Relaxed crystal structures

LaAgO2 (R-3m), relaxed in HSE06:
{"group": "R-3m", "cell": {"a": 3.814, "c": 18.51}, "sites": [["Ag", "3a", 0, 0, 0], ["La", "3b", 0, 0, 0.5], ["O", "6c", 0, 0, 0.1104]]}

LuCuO2 (R-3m), relaxed in HSE06:
{"group": "R-3m", "cell": {"a": 3.445, "c": 17.134}, "sites": [["Lu", "3a", 0, 0, 0], ["Cu", "3b", 0, 0, 0.5], ["O", "6c", 0, 0, 0.3935]]}
